Relaxed structures: amorphous Hf56Si29Sc15 oxide

A learned potential made each cell by melting and quenching, and DFT then relaxed it at 0 K.

A cell of the glass, with its volume free (Hf19O67Sc6Si10), relaxed in r2SCAN+rVV10:
102
Lattice="10.9238 0 0 0 10.9238 0 0 0 10.9238" pbc="T T T"
O 5.127 1.419 0.043
O 8.825 5.582 0.131
O 3.1 6.615 0.087
Hf 10.2 4.23 0.199
Hf 5.14 6.908 0.157
Hf 8.685 7.509 0.178
Si 9.212 0.147 0.383
O 4.39 4.075 0.643
O 7.712 0.82 0.656
O 9.048 9.492 0.724
O 3.207 10.607 0.872
Hf 2.341 4.848 1.028
O 1.079 8.468 1.103
O 6.944 7.373 1.161
O 10.409 0.442 1.465
O 9.355 2.963 1.621
O 6.577 3.154 1.935
O 0.565 4.071 1.939
Hf 6.076 1.23 1.979
O 4.769 6.251 2.18
O 9.406 7.46 2.184
Si 1.855 7.973 2.457
Sc 10.302 9.326 2.475
Hf 0.131 2.116 2.593
O 1.674 6.382 2.607
O 3.462 8.363 2.615
Sc 5.096 4.266 2.688
O 5.592 10.338 2.703
O 2.94 4.168 2.826
Sc 3.487 10.725 2.779
O 4.308 1.786 2.927
Hf 8.166 3.409 3.249
Hf 7.688 7.001 3.165
O 1.788 0.955 3.271
O 6.991 5.178 3.277
Si 4.533 7.348 3.366
O 1.114 8.839 3.586
O 6.988 1.339 3.792
O 9.603 4.757 3.838
O 5.941 8.045 3.763
Hf 0.746 5.045 3.915
O 9.566 1.881 3.956
O 0.921 3.069 4.233
O 8.305 8.963 4.183
O 10.406 10.465 4.157
Hf 2.899 2.618 4.253
Hf 6.563 10.163 4.471
O 3.935 6.593 4.643
O 4.612 3.937 4.723
O 3.38 10.136 4.735
Sc 1.402 10.488 5.03
Si 9.661 0.653 5.052
O 8.25 6.789 5.233
O 7.9 3.466 5.292
O 0.039 6.076 5.441
O 2.315 4.782 5.534
Si 3.899 5.203 5.516
O 8.214 0.189 5.586
Si 8.31 8.329 5.747
O 5.636 0.31 5.881
O 2.698 1.507 5.878
Hf 9.11 5.031 6.035
Hf 6.976 1.913 6.1
O 10.691 0.894 6.264
O 6.878 8.854 6.313
Hf 3.801 0.101 6.671
O 10.493 3.779 6.859
O 4.532 5.472 6.944
O 9.432 8.572 6.906
O 1.968 9.79 6.909
O 5.662 2.732 7.226
Sc 0.987 5.534 7.161
O 7.565 5.1 7.329
O 4.255 8.898 7.542
O 8.224 1.802 7.71
O 9.947 6.181 7.788
Si 2.658 8.722 7.919
Hf 10.376 2.146 7.962
Hf 5.911 4.567 8.069
O 1.86 7.299 8.051
Si 9.464 7.63 8.276
Sc 6.216 8.802 8.321
O 3.689 0.532 8.566
O 1.309 1.946 8.598
O 1.826 4.544 8.574
O 7.987 7.841 9.025
O 6.363 10.696 8.983
Si 2.155 3.141 9.258
O 3.81 3.091 9.267
Hf 7.391 1.368 9.481
O 2.55 9.146 9.519
O 9.752 3.149 9.588
O 5.698 5.938 9.563
O 10.383 7.994 9.599
O 9.323 0.529 9.736
O 6.366 3.222 9.774
Hf 4.156 10.453 10.146
Hf 1.404 7.496 10.212
O 5.219 8.679 10.207
Si 4.889 2.976 10.463
O 1.718 3.248 10.844
O 0.685 5.762 10.897

A cell of the glass, with its volume free (Hf19O64Sc4Si10), relaxed in r2SCAN+rVV10:
97
Lattice="10.7181 0 0 0 10.7181 0 0 0 10.7181" pbc="T T T"
O 10.379 0.502 0.245
Si 4.942 2.525 0.156
O 1.741 6.202 0.215
Hf 5.816 7.169 0.217
O 9.415 9.018 0.218
Hf 0.756 2.352 0.392
O 5.322 9.02 0.588
O 5.286 5.366 0.968
Sc 1.999 8.047 1.079
Hf 3.26 5.207 1.18
O 7.243 0.51 1.348
Hf 9.302 7.125 1.325
O 9.771 2.622 1.493
O 7.263 6.74 1.595
O 2.012 1.218 1.726
O 4.898 2.079 1.735
O 2.05 3.662 1.703
Hf 9.157 10.447 1.846
O 9.402 5.209 1.962
O 0.403 7.519 2.134
O 3.235 6.896 2.268
Si 9.013 3.715 2.399
O 7.33 3.509 2.467
O 2.662 9.406 2.58
O 8.872 8.653 2.713
Si 1.772 0.029 2.817
Hf 6.216 5.31 2.807
O 0.218 10.348 2.944
Hf 3.253 2.616 3.049
O 4.28 4.445 3.045
Hf 6.513 1.459 3.17
O 8.546 0.838 3.448
O 5.388 7.585 3.718
O 6.049 10.285 3.651
O 9.489 3.448 3.989
Hf 3.262 7.895 4.017
Sc 10.556 8.183 3.988
O 2.406 0.861 4.088
O 7.479 5.528 4.267
O 4.84 2.015 4.356
Si 5.932 8.924 4.478
O 2.333 3.347 4.783
O 10.186 6.443 4.9
O 2.856 6.28 5.046
O 1.614 8.644 5.011
Hf 9.183 1.59 5.148
O 7.223 2.182 5.055
Hf 9.008 5.032 5.314
O 4.461 9.111 5.389
O 7.169 8.701 5.477
O 9.875 9.172 5.606
O 5.343 4.317 5.845
O 0.214 0.886 5.887
Hf 2.004 1.635 5.936
Hf 3.278 4.683 5.955
Hf 5.677 2.214 6.289
Si 8.437 9.212 6.35
O 8.32 0.148 6.547
O 9.367 3.189 6.496
O 5.31 0.373 6.797
O 7.569 5.589 6.846
Sc 0.848 9.3 6.793
Si 4.179 9.983 6.798
O 2.642 10.567 6.76
O 4.926 6.533 6.897
O 3.648 2.614 7.012
Si 5.977 5.335 6.981
O 1.147 3.05 7.276
O 8.65 8.18 7.561
Si 10.339 3.448 7.803
O 10.248 5.122 7.796
O 2.711 5.186 7.9
O 7.072 2.394 7.957
O 1.579 7.6 7.998
O 4.269 9.032 8.075
Hf 3.576 7.2 8.234
Sc 8.725 0.851 8.416
O 5.695 4.494 8.37
O 10.382 10.15 8.499
Hf 8.469 6.461 8.572
Hf 2.688 3.088 8.809
O 9.879 2.451 8.984
Si 6.923 3.606 9.061
Hf 0.882 5.976 9.186
O 8.12 4.597 9.339
O 6.811 7.131 9.302
O 7.479 10.445 9.303
O 1.891 1.577 9.646
O 1.105 4.014 9.769
O 4.683 1.218 9.96
O 9.89 6.657 10.019
O 3.955 6.862 10.087
Si 10.616 9.828 10.081
O 3.838 3.641 10.442
O 1.317 9.158 10.355
O 6.441 2.993 10.485
Hf 6.082 10.624 10.57

A cell of the glass, with its volume free (Hf19O67Sc6Si10), relaxed in r2SCAN+rVV10:
102
Lattice="10.9571 0 0 0 10.9571 0 0 0 10.9571" pbc="T T T"
Hf 9.085 0.501 0.134
O 2.087 1.329 0.14
Hf 0.183 5.409 0.143
Sc 7.693 7.3 0.63
O 10.709 10.55 0.585
Si 4.931 4.197 0.684
O 5.838 8.61 0.666
O 8.897 2.449 0.755
O 4.063 2.809 0.831
O 6.453 3.763 0.769
O 0.497 7.418 0.854
O 9.204 5.474 1.002
Hf 2.029 2.997 1.291
O 7.651 10.467 1.293
O 4.971 0.081 1.507
Si 6.098 9.905 1.65
O 1.433 4.875 1.795
O 4.504 5.209 1.875
O 0.286 2.238 1.99
O 1.692 9.546 1.962
Si 9.627 2.444 2.247
Sc 0.408 0.058 2.471
O 9.407 0.854 2.631
O 7.924 7.208 2.648
Hf 0.712 7.937 2.772
O 9.21 3.58 3.237
Sc 9.006 5.572 3.163
O 6.403 9.527 3.203
O 2.677 2.954 3.296
O 10.244 9.344 3.342
Si 5.012 5.623 3.374
O 0.006 6.17 3.451
Hf 8.234 10.333 3.523
O 2.465 7.06 3.575
O 5.117 7.198 3.606
Hf 1.843 4.979 3.815
O 6.431 4.965 3.851
O 1.292 0.864 4.194
Sc 6.856 7.571 4.423
O 3.953 4.964 4.477
O 7.624 0.886 4.627
Si 1.981 2.293 4.632
O 1.052 3.555 5.033
O 1.213 8.642 4.978
O 8.226 9.018 5.003
O 9.019 6.417 5.13
Si 2.293 7.425 5.173
O 1.731 5.988 5.671
Hf 10.039 8.467 5.67
Sc 5.682 4.458 5.777
O 3.909 10.375 5.781
O 2.857 1.756 5.906
Sc 1.697 10.709 5.851
O 10.713 10.371 6.025
O 6.872 6.138 6.118
O 7.779 3.89 6.159
Hf 7.456 1.829 6.267
O 5.479 2.445 6.29
O 3.348 7.876 6.268
Si 8.505 5.464 6.392
O 5.848 8.353 6.425
Si 4.419 9.047 6.617
O 9.94 4.696 6.91
O 0.003 7.257 7
Hf 4.345 1.017 7.113
O 9.239 1.45 7.099
O 6.453 0.339 7.446
Hf 0.904 5.417 7.47
O 9.194 9.088 7.484
O 1.335 0.475 7.754
O 5.377 5.081 7.759
O 0.801 3.371 7.947
O 8.491 6.402 7.855
Hf 6.519 6.963 7.97
Hf 10.287 10.799 7.968
O 4.196 9.723 8.089
Hf 9.678 3.126 8.226
O 2.757 5.261 8.178
Si 4.184 5.481 8.807
Hf 9.929 7.729 8.823
Si 6.825 10.453 8.831
O 3.631 1.718 8.865
O 7.797 3.126 8.942
O 4.654 7.063 8.894
O 6.611 8.838 8.915
Hf 1.546 2.019 9.19
O 0.262 9.317 9.193
O 0.405 6.315 9.301
O 8.347 10.86 9.297
O 10.476 1.445 9.458
O 5.741 0.045 9.918
O 9.906 4.301 9.855
Hf 4.493 8.772 9.992
O 7.084 6.049 10.065
O 4.391 4.797 10.245
O 1.39 3.753 10.498
O 2.871 7.787 10.544
O 9.021 8.114 10.511
O 3.147 10.215 10.461
Hf 7.977 4.293 10.556
Hf 4.155 0.931 10.851
Hf 1.441 9.097 10.892

A cell of the glass, with its volume free (Hf20O66Sc4Si10), relaxed in r2SCAN+rVV10:
100
Lattice="10.8679 0 0 0 10.8679 0 0 0 10.8679" pbc="T T T"
O 7.716 0.463 0.101
O 0.416 4.449 0.179
O 2.13 8.622 0.327
O 8.222 3.606 0.446
O 9.948 7.286 0.386
O 7.483 8.535 0.384
Hf 9.464 5.198 0.59
Hf 1.47 2.702 0.709
Hf 2.809 10.566 0.681
O 5.99 2.469 0.832
Sc 1.186 6.982 0.882
O 10.555 1.622 1.046
O 5.319 5.21 0.953
O 4.921 7.918 1.036
Si 8.944 8.374 1.113
O 9.709 9.838 1.14
O 7.674 5.938 1.247
O 4.966 10.701 1.328
O 3.099 1.657 1.442
Hf 6.659 4.19 1.935
O 2.867 6.44 2.005
O 1.525 10.354 2.242
Hf 4.93 1.588 2.32
O 1.756 3.877 2.371
Si 4.088 7.504 2.372
O 10.377 5.605 2.47
Hf 10.555 0.241 2.669
O 8.923 7.927 2.679
O 4.658 3.566 2.843
O 0.658 7.851 2.8
O 3.594 8.863 3.048
O 6.808 2.297 3.238
O 9.122 3.385 3.205
Hf 3.205 4.824 3.301
Si 10.179 7.043 3.252
O 8.854 0.713 3.615
O 0.704 1.774 3.559
O 4.663 6.547 3.611
Sc 0.125 3.759 3.796
Si 8.316 2.177 3.903
O 6.677 4.748 3.959
Hf 1.833 9.112 3.969
O 4.789 1.319 4.411
O 0.116 10.189 4.46
O 10.099 6.853 4.82
O 1.719 4.637 4.889
O 7.411 7.507 4.928
Hf 5.89 3.115 5.053
Hf 6.004 6.252 5.15
O 2.526 10.7 5.09
O 4.028 4.145 5.173
O 1.886 7.75 5.436
Hf 0.774 1.019 5.452
O 7.911 2.47 5.496
O 10.542 2.769 5.606
Hf 4.102 0.439 6.095
Si 2.652 3.925 6.053
O 2.372 2.299 6.186
Hf 8.88 7.627 6.214
O 6.059 4.662 6.468
O 9.826 0.417 6.734
O 5.539 1.917 6.753
O 5.158 9.781 6.759
Si 1.271 7.617 6.916
O 10.732 8.675 6.923
O 8.57 5.912 7.038
O 5.417 7.149 6.965
Hf 9.328 2.399 7.185
O 7.625 8.777 7.299
O 1.236 0.114 7.437
O 0.696 6.213 7.433
O 2.888 4.566 7.529
Si 6.024 8.596 7.51
Si 10.694 10.186 7.632
O 2.325 8.298 7.942
O 3.692 1.132 8.121
O 0.196 3.061 8.141
O 8.026 3.601 8.24
Sc 5.031 5.14 8.152
Si 5.133 1.814 8.326
Si 8.303 5.192 8.439
Sc 1.837 1.782 8.568
O 5.455 3.222 9.048
Hf 1 4.868 8.972
O 8.971 1.567 9.091
O 10.245 9.941 9.136
O 6.05 0.78 9.185
O 6.974 5.737 9.186
O 5.827 8.564 9.159
O 9.639 5.345 9.369
O 4.494 6.389 9.578
Hf 3.277 7.984 9.612
O 2.246 3.308 9.819
O 1.861 6.418 9.95
O 3.971 9.918 10.017
Hf 7.253 2.364 10.079
O 1.501 0.796 10.354
Hf 9.713 0.399 10.501
Hf 6.034 10.067 10.603
Hf 6.177 6.683 10.851

A cell of the glass, with its volume free (Hf19O67Sc6Si10), relaxed in r2SCAN+rVV10:
102
Lattice="10.8693 0 0 0 10.8693 0 0 0 10.8693" pbc="T T T"
Hf 6.694 7.258 0.075
Hf 4.609 4.781 0.166
Si 5.993 1.875 0.308
Si 8.703 3.29 0.276
Hf 0.78 1.18 0.372
O 7.602 2.08 0.415
O 10.093 2.453 0.389
Hf 10.79 8.901 0.522
Si 2.658 9.804 0.695
O 9.026 9.787 0.829
O 0.585 4.532 0.867
O 5.89 0.405 1.005
O 5.251 3.061 1.116
O 8.15 6.961 1.303
O 0.182 7.167 1.329
O 5.198 6.54 1.415
O 3.95 9.373 1.547
O 1.259 10.219 1.485
O 8.694 4.093 1.697
Si 0.678 5.769 1.914
Sc 7.953 0.243 2.017
Si 4.852 10.614 2.106
O 1.282 2.19 2.289
O 3.773 0.86 2.451
O 9.568 1.239 2.623
Hf 10.319 3.084 2.574
O 2.064 5.861 2.704
Sc 8.393 5.922 2.922
Si 5.662 6.53 3.002
O 6.438 5.084 3.079
O 5.967 10.091 3.09
O 10.502 5.348 3.173
O 7.112 1.728 3.287
O 3.864 3.781 3.264
O 6.764 7.573 3.545
Hf 2.785 1.989 3.722
Hf 5.841 3.135 3.756
O 8.369 10.115 3.75
O 4.372 6.716 3.953
O 10.533 8.27 4.145
Hf 2.963 5.239 4.311
O 9.524 3.06 4.413
Si 9.529 9.38 4.675
Sc 8.513 1.249 4.762
O 4.56 1.867 4.765
Hf 6.547 9.319 4.84
O 2.244 0.545 5.064
O 1.938 3.548 5.076
O 8.704 6.004 5.11
Sc 10.832 6.533 5.169
O 6.756 3.748 5.343
O 4.471 9.384 5.273
O 2.05 6.792 5.42
O 10.138 10.71 5.415
O 8.382 8.636 5.556
O 6.683 0.287 5.852
Hf 3.944 7.547 5.944
Hf 8.666 4.051 5.97
Sc 4.207 0.414 6.133
O 4.193 5.408 6.116
O 10.773 4.656 6.275
Si 1.099 3.594 6.524
O 6.097 7.78 6.484
Hf 0.984 0.239 6.573
O 8.347 2.171 6.659
O 0.5 2.133 6.866
Hf 8.095 7.169 6.962
O 10.158 7.266 7.033
O 4.55 2.207 7.385
O 0.752 9.328 7.517
O 2.689 0.415 7.645
O 8.3 5.194 7.596
Hf 6.679 1.54 7.67
O 2.149 4.067 7.702
Hf 4.366 4.238 7.707
O 3.814 8.173 7.798
O 7.927 8.982 7.962
O 5.312 10.662 7.964
Si 0.237 7.948 8.176
O 6.351 3.834 8.285
Hf 5.833 8.848 8.44
O 1.343 6.85 8.638
O 7.957 0.789 8.929
O 7.199 6.704 8.947
Si 7.376 4.953 9.015
O 4.472 5.732 9.014
Hf 3.468 1.481 9.128
Hf 3.144 7.252 9.517
O 10.167 8.286 9.506
Hf 8.719 9.995 9.535
O 5.477 1.662 9.688
O 3.667 3.501 9.717
O 1.586 2.271 9.812
O 8.626 4.141 9.792
Sc 1.642 4.298 9.884
O 4.87 8.113 10.112
O 10.709 10.739 10.106
O 7.025 9.145 10.241
O 6.507 5.127 10.53
O 2.058 8.62 10.643
O 2.922 0.281 10.694
O 2.782 5.69 10.846

A cell of the glass, with its volume free (Hf19O64Sc4Si10), relaxed in r2SCAN+rVV10:
97
Lattice="10.6734 0 0 0 10.6734 0 0 0 10.6734" pbc="T T T"
O 3.032 8.152 0.13
O 7.761 9.532 0.369
O 3.803 2.838 0.477
O 7.242 6.275 0.486
O 0.931 6.877 0.486
O 0.996 1.515 0.57
Si 5.459 2.586 0.573
O 6.241 4.034 0.727
Hf 0.166 10.378 0.981
Hf 8.145 7.942 1.348
O 5.025 9.209 1.377
O 4.323 5.952 1.498
Hf 2.082 2.997 1.598
O 9.814 3.196 1.633
Hf 8.163 4.586 1.648
O 10.08 8.575 1.839
O 9.362 0.632 1.918
Si 0.148 7.098 1.869
O 5.755 1.792 1.964
O 9.503 6.16 1.973
O 1.808 10.226 2.071
Si 5.457 9.011 2.89
O 2.623 4.433 3.043
O 7.097 8.677 2.961
O 7.135 5.702 3.138
O 1.051 7.068 3.191
O 3.489 1.908 3.262
Hf 9.606 1.923 3.276
O 1.068 2.244 3.3
O 8.032 3.284 3.277
Si 5.108 2.26 3.376
Hf 4.323 5.699 3.444
O 5.225 3.888 3.583
O 4.974 7.623 3.578
Hf 2.092 0.239 3.828
O 5.083 10.256 3.832
O 0.081 0.245 4.257
O 8.266 0.504 4.63
Sc 6.929 7.294 4.553
Si 1.734 7.558 4.561
O 2.176 9.091 4.629
O 5.871 1.875 4.726
Hf 2.358 3.361 4.758
Hf 7.311 4.393 4.797
O 2.923 6.493 4.864
O 9.311 8.831 5.242
Si 9.575 10.428 5.27
Hf 6.331 0.051 5.439
O 0.662 3.949 5.446
O 5.759 5.705 5.365
O 8.397 6.106 5.416
O 2.586 1.473 5.629
O 8.837 3.107 5.832
O 0.85 7.161 5.926
O 6.44 8.714 5.884
O 3.473 4.325 6.176
Hf 9.55 7.378 6.609
O 4.672 0.08 6.686
O 9.983 0.511 6.655
O 6.671 3.659 6.786
Si 3.256 0.826 6.98
Hf 2.385 6.208 7.04
O 7.124 1.149 7.102
Si 7.877 2.562 7.084
Hf 10.514 3.744 7.225
Hf 5.134 4.892 7.235
O 4.289 6.778 7.318
O 2.196 10.44 7.541
O 9.736 5.56 7.754
Sc 5.948 7.987 7.761
O 1.57 4.6 7.911
O 7.961 7.591 7.905
O 10.081 8.963 7.876
O 3.689 1.947 8.085
Hf 0.402 0.023 8.251
O 8.877 2.86 8.329
O 0.702 2.261 8.514
O 6.687 9.708 8.482
Sc 5.504 0.667 8.638
O 6.484 5.672 8.626
O 1.773 7.244 8.611
O 4.141 4.704 9.092
Sc 2.595 3.356 9.158
Hf 8.473 9.326 9.215
Hf 8.384 5.959 9.275
O 4.305 10.216 9.698
O 9.699 0.45 9.787
O 5.331 7.723 9.855
O 6.11 1.93 9.961
O 0.878 9.34 9.993
O 9.137 7.595 10.137
Si 1.638 7.879 10.071
Hf 10.175 2.653 10.31
O 8.985 4.383 10.362
Hf 5.287 5.734 10.506
Si 4.431 8.907 10.579
O 1.257 3.863 10.663
